Relaxed structures: Li2PbF6

Films of Li2PbF6 with (11-20) faces were cut to different thicknesses. Each has the bulk's composition, and bare surfaces. Indices refer to the conventional cell of the ordered crystal (P-31m). The in-plane lattice was held at the bulk's, and all atoms relaxed.

The (11-20) surface of Li2PbF6 (P-31m), 5.0 Å film, relaxed in PBEsol:
18
Lattice="8.7306 0 0 0 4.6746 0 0 0 17.2189" pbc="T T F"
F 3.03 3.332 6.716
F 5.701 3.332 6.716
F 0 3.019 7.213
Li 1.549 4.267 7.375
Li 7.182 4.267 7.375
F 0 0.623 7.922
F 2.739 1.078 7.995
F 5.992 1.078 7.995
Pb 4.365 2.425 8.013
Pb 0 2.249 9.206
F 1.627 3.596 9.224
F 7.104 3.596 9.224
F 4.365 4.051 9.297
Li 2.817 0.407 9.844
Li 5.914 0.407 9.844
F 4.365 1.656 10.006
F 1.336 1.342 10.503
F 7.395 1.342 10.503

The (11-20) surface of Li2PbF6 (P-31m), 7.6 Å film, relaxed in PBEsol:
27
Lattice="8.7306 0 0 0 4.6746 0 0 0 19.7392" pbc="T T F"
F 2.944 3.263 6.451
F 5.787 3.263 6.451
F 0 3.806 6.461
Li 1.428 4.345 7.214
Li 7.302 4.345 7.214
Pb 4.365 2.365 7.582
F 2.968 0.905 8.014
F 5.763 0.905 8.014
F 0 1.043 8.292
F 1.588 3.465 8.999
F 7.143 3.465 8.999
F 4.365 3.522 9.296
Li 2.784 0 9.87
Li 5.947 0 9.87
Pb 0 2.337 9.87
F 4.365 1.153 10.444
F 1.588 1.209 10.74
F 7.143 1.209 10.74
F 0 3.632 11.447
F 2.968 3.77 11.725
F 5.763 3.77 11.725
Pb 4.365 2.309 12.157
Li 1.428 0.33 12.525
Li 7.302 0.33 12.525
F 0 0.869 13.279
F 2.944 1.412 13.288
F 5.787 1.412 13.288

The (11-20) surface of Li2PbF6 (P-31m), 10.1 Å film, relaxed in PBEsol:
36
Lattice="8.7306 0 0 0 4.6746 0 0 0 22.2596" pbc="T T F"
F 2.935 3.302 6.443
F 5.796 3.302 6.443
F 0 3.78 6.473
Li 1.411 4.39 7.22
Li 7.319 4.39 7.22
Pb 4.365 2.397 7.558
F 2.972 0.952 8.05
F 5.758 0.952 8.05
F 0 1.076 8.172
F 1.562 3.491 9.011
F 7.168 3.491 9.011
F 4.365 3.566 9.247
Pb 0 2.321 9.8
Li 2.871 4.668 9.93
Li 5.86 4.668 9.93
F 1.484 1.103 10.677
F 7.246 1.103 10.677
F 4.365 1.162 10.724
F 0 3.513 11.535
F 2.881 3.571 11.582
F 5.85 3.571 11.582
Li 1.495 0.006 12.329
Li 7.236 0.006 12.329
Pb 4.365 2.353 12.46
F 0 1.109 13.012
F 2.803 1.184 13.248
F 5.928 1.184 13.248
F 4.365 3.598 14.088
F 1.393 3.722 14.21
F 7.338 3.722 14.21
Pb 0 2.278 14.702
Li 2.954 0.284 15.039
Li 5.777 0.284 15.039
F 4.365 0.894 15.786
F 1.431 1.373 15.817
F 7.3 1.373 15.817
